Mg2Hg3S4Se (I-4m2)

Mg2Hg3S4Se was modelled from Mg2Zn3S4Se (I-4m2; itself a constructed crystal) by replacing Zn by Hg.

Method
VASP relaxed the cell in PBEsol, with PBE PAW potentials (Mg, S, Se, Hg), a 450 eV cutoff, Gaussian smearing of 0.02 eV. That geometry also served for the hybrid HSE06 (VASP).

Computing times, on virtual CPUs of a shared AMD EPYC server
Method | k-points | One run
PBEsol (VASP) | 6×6×6 | 2.7 min on 1 CPU
r2SCAN (VASP) | 6×6×6 | 3.9 min on 4 CPUs
TASK (VASP) | 6×6×6 | 6.4 min on 2 CPUs
PBE0 (VASP) | 3×3×3 | 91 s on 16 CPUs
HSE06 (VASP) | 3×3×3 | 1.8 min on 16 CPUs
One run is the wall time to compute the 10-atom cell from scratch, at fixed geometry with those k-points, plus any analysis of its bands, orbitals and charges, which differs between methods.

Spin-orbit coupling is left out of the properties listed below, though the crystal holds Hg. The formation energy's elemental references include the S8 molecule.

Structure
The crystal is tetragonal (I-4m2). Its primitive cell in JSON:
{"lattice_angstrom": [[0.0, -4.1547, 0.0], [-4.1547, 0.0, 0.0], [2.0774, -2.0774, -14.4813]], "species": ["Mg", "Mg", "S", "S", "S", "S", "Hg", "Hg", "Hg", "Se"], "fractional": [[0.1984, 0.8016, 0.6032], [0.8016, 0.1984, 0.3968], [0.051, 0.449, 0.898], [0.449, 0.051, 0.102], [0.6531, 0.8469, 0.6938], [0.8469, 0.6531, 0.3062], [0.0, 0.0, 0.0], [0.3979, 0.6021, 0.2041], [0.6021, 0.3979, 0.7959], [0.25, 0.25, 0.5]]}

Properties
Band gap (eV): PBEsol gives 0.47, HSE06 gives 1.47
Formation energy (eV/atom): PBEsol gives −0.626
Volume per atom (Å³): PBEsol gives 25.00
Bulk modulus (GPa): PBEsol gives 57

In PBEsol the gap is direct; the valence edge is mainly S p; the conduction edge is mainly Hg s and S s. PBE0 typically makes a semiconductor's gap 0.5 eV too wide. The hybrid PBE0 in the program VASP disagrees on the band gap, giving 2.08 eV.

Stability
At 0 K, PBEsol finds no imaginary vibration at the zone centre.